Relaxed structures: Nb4ZnSi

In Nb4ZnSi, one Si atom in 4 was replaced by Al, Ge or In. All runs used one cell of 24 atoms, in which the atoms and the lattice relaxed.

Nb4ZnSi (P4/mcc), relaxed in r2SCAN+SOC:
{"group": "P4/mcc", "cell": {"a": 6.226, "c": 5.106}, "sites": [["Nb", "8m", 0.1626, 0.3468, 0], ["Si", "2c", 0.5, 0.5, 0.25], ["Zn", "2a", 0, 0, 0.25]]}

Nb4ZnSi (P4/mcc), relaxed in HSE06:
{"group": "P4/mcc", "cell": {"a": 6.219, "c": 5.085}, "sites": [["Nb", "8m", 0.1636, 0.3476, 0], ["Si", "2c", 0.5, 0.5, 0.25], ["Zn", "2a", 0, 0, 0.25]]}

Al substituting for Si in Nb4ZnSi (P4/mcc), 1 in 4, relaxed in r2SCAN:
{"group": "I422", "cell": {"a": 8.834, "c": 10.225}, "sites": [["Al", "2b", 0, 0, 0.5], ["Nb", "16k", 0.092, 0.2456, 0.8759], ["Nb", "16k", 0.0936, 0.2487, 0.3729], ["Si", "2a", 0, 0, 0], ["Si", "4e", 0, 0, 0.2512], ["Zn", "4c", 0, 0.5, 0], ["Zn", "4d", 0, 0.5, 0.25]]}

Al substituting for Si in Nb4ZnSi (P4/mcc), 1 in 4, relaxed in PBEsol:
{"group": "I422", "cell": {"a": 8.755, "c": 10.188}, "sites": [["Al", "2b", 0, 0, 0.5], ["Nb", "16k", 0.0927, 0.2459, 0.8757], ["Nb", "16k", 0.0944, 0.249, 0.3731], ["Si", "2a", 0, 0, 0], ["Si", "4e", 0, 0, 0.2513], ["Zn", "4c", 0, 0.5, 0], ["Zn", "4d", 0, 0.5, 0.25]]}

Al substituting for Si in Nb4ZnSi (P4/mcc), 1 in 4, relaxed in HSE06:
{"group": "I422", "cell": {"a": 8.82, "c": 10.188}, "sites": [["Al", "2b", 0, 0, 0.5], ["Nb", "16k", 0.0919, 0.2444, 0.8761], ["Nb", "16k", 0.0935, 0.2477, 0.3727], ["Si", "2a", 0, 0, 0], ["Si", "4e", 0, 0, 0.2513], ["Zn", "4c", 0, 0.5, 0], ["Zn", "4d", 0, 0.5, 0.25]]}

Ge substituting for Si in Nb4ZnSi (P4/mcc), 1 in 4, relaxed in r2SCAN:
{"group": "I422", "cell": {"a": 8.812, "c": 10.252}, "sites": [["Ge", "2b", 0, 0, 0.5], ["Nb", "16k", 0.0923, 0.2459, 0.8758], ["Nb", "16k", 0.0927, 0.2474, 0.3729], ["Si", "2a", 0, 0, 0], ["Si", "4e", 0, 0, 0.2465], ["Zn", "4c", 0, 0.5, 0], ["Zn", "4d", 0, 0.5, 0.25]]}

Ge substituting for Si in Nb4ZnSi (P4/mcc), 1 in 4, relaxed in PBEsol:
{"group": "I422", "cell": {"a": 8.735, "c": 10.213}, "sites": [["Ge", "2b", 0, 0, 0.5], ["Nb", "16k", 0.093, 0.2462, 0.8757], ["Nb", "16k", 0.0934, 0.2476, 0.373], ["Si", "2a", 0, 0, 0], ["Si", "4e", 0, 0, 0.2468], ["Zn", "4c", 0, 0.5, 0], ["Zn", "4d", 0, 0.5, 0.25]]}

Ge substituting for Si in Nb4ZnSi (P4/mcc), 1 in 4, relaxed in HSE06:
{"group": "I422", "cell": {"a": 8.801, "c": 10.209}, "sites": [["Ge", "2b", 0, 0, 0.5], ["Nb", "16k", 0.0922, 0.2448, 0.8759], ["Nb", "16k", 0.0926, 0.2465, 0.3727], ["Si", "2a", 0, 0, 0], ["Si", "4e", 0, 0, 0.2466], ["Zn", "4c", 0, 0.5, 0], ["Zn", "4d", 0, 0.5, 0.25]]}

In substituting for Si in Nb4ZnSi (P4/mcc), 1 in 4, relaxed in r2SCAN:
{"group": "I422", "cell": {"a": 8.869, "c": 10.328}, "sites": [["In", "2b", 0, 0, 0.5], ["Nb", "16k", 0.0919, 0.2465, 0.8776], ["Nb", "16k", 0.0964, 0.2542, 0.3673], ["Si", "2a", 0, 0, 0], ["Si", "4e", 0, 0, 0.2446], ["Zn", "4c", 0, 0.5, 0], ["Zn", "4d", 0, 0.5, 0.25]]}

In substituting for Si in Nb4ZnSi (P4/mcc), 1 in 4, relaxed in PBEsol:
{"group": "I422", "cell": {"a": 8.791, "c": 10.283}, "sites": [["In", "2b", 0, 0, 0.5], ["Nb", "16k", 0.0925, 0.247, 0.8773], ["Nb", "16k", 0.0971, 0.2542, 0.3677], ["Si", "2a", 0, 0, 0], ["Si", "4e", 0, 0, 0.2451], ["Zn", "4c", 0, 0.5, 0], ["Zn", "4d", 0, 0.5, 0.25]]}

In substituting for Si in Nb4ZnSi (P4/mcc), 1 in 4, relaxed in r2SCAN+SOC:
{"group": "I422", "cell": {"a": 8.869, "c": 10.33}, "sites": [["In", "2b", 0, 0, 0.5], ["Nb", "16k", 0.0919, 0.2464, 0.8776], ["Nb", "16k", 0.0964, 0.2541, 0.3673], ["Si", "2a", 0, 0, 0], ["Si", "4e", 0, 0, 0.2447], ["Zn", "4c", 0, 0.5, 0], ["Zn", "4d", 0, 0.5, 0.25]]}

In substituting for Si in Nb4ZnSi (P4/mcc), 1 in 4, relaxed in HSE06:
{"group": "I422", "cell": {"a": 8.857, "c": 10.289}, "sites": [["In", "2b", 0, 0, 0.5], ["Nb", "16k", 0.0914, 0.2452, 0.878], ["Nb", "16k", 0.0967, 0.2534, 0.3665], ["Si", "2a", 0, 0, 0], ["Si", "4e", 0, 0, 0.2451], ["Zn", "4c", 0, 0.5, 0], ["Zn", "4d", 0, 0.5, 0.25]]}
